Relaxed structures: P63mc CdSe(10-10) on P-3m1 MgI2(0001)

1 cell of CdSe(10-10) on 2 of MgI2(0001), with [1-210] along [11-20]; the film is strained by +2.1% and −4.0% in the plane and +1.2% along its normal. The learned potential PET-MAD placed the film on the substrate, for up to three pairs of terminations. DFT then relaxed up to 6 Å on each side of the interface, with the rest of the substrate held and the rest of the film rigid, and the same atoms of each slab alone.

The interface (12 Cd, 12 I, 6 Mg and 12 Se atoms), relaxed in r2SCAN+rVV10:
42
Lattice="4.1553 0 0 0 7.1972 0 0 0 53.76" pbc="T T F"
I 2.075 1.196 6.522
I 4.152 4.794 6.522
Mg 2.073 3.593 8.176
Mg 4.15 7.192 8.176
I 4.151 2.395 9.837
I 2.073 5.993 9.837
I 2.078 1.2 13.357
I 0 4.798 13.357
Mg 0 0 15.023
Mg 2.078 3.599 15.023
I 0 2.399 16.688
I 2.078 5.998 16.688
I 2.092 1.21 20.234
I 0.015 4.794 20.183
Mg 2.093 3.624 21.861
Mg 0.015 7.179 21.887
I 2.094 5.986 23.512
I 0.015 2.425 23.571
Se 0.029 6.88 26.616
Cd 0.033 2.103 27.326
Cd 2.107 6.198 28.026
Se 2.11 3.477 28.075
Se 2.111 7.113 30.524
Cd 2.112 2.572 30.582
Cd 0.033 6.187 31.845
Se 0.035 3.531 31.88
Se 0.034 7.13 34.318
Cd 0.034 2.59 34.353
Cd 2.111 6.187 35.64
Se 2.112 3.531 35.674
Cd 2.112 2.59 38.148
Se 2.111 7.13 38.113
Cd 0.033 6.187 39.434
Se 0.035 3.531 39.469
Cd 0.034 2.59 41.943
Se 0.034 7.13 41.907
Cd 2.112 6.138 43.171
Se 2.112 3.487 43.296
Se 2.111 7.052 45.668
Cd 2.115 2.581 45.826
Cd 0.033 5.645 46.355
Se 0.037 3.29 47.242

The strained slab of P63mc CdSe(10-10) alone (12 Cd and 12 Se atoms), relaxed in r2SCAN+rVV10:
24
Lattice="4.1553 0 0 0 7.1972 0 0 0 34.56" pbc="T T F"
Se 0.035 6.897 6.933
Cd 0.039 2.058 7.817
Cd 2.114 6.19 8.349
Se 2.115 3.465 8.508
Se 2.113 7.093 10.879
Cd 2.116 2.546 11.001
Cd 0.036 6.194 12.23
Se 0.037 3.538 12.265
Cd 0.037 2.597 14.739
Se 0.037 7.137 14.704
Cd 2.114 6.194 16.025
Se 2.115 3.538 16.06
Cd 2.115 2.597 18.533
Se 2.114 7.137 18.498
Cd 0.036 6.194 19.82
Se 0.037 3.538 19.854
Cd 0.037 2.597 22.328
Se 0.037 7.137 22.293
Cd 2.115 6.145 23.557
Se 2.115 3.494 23.681
Se 2.114 7.059 26.053
Cd 2.118 2.588 26.212
Cd 0.036 5.651 26.74
Se 0.04 3.297 27.627
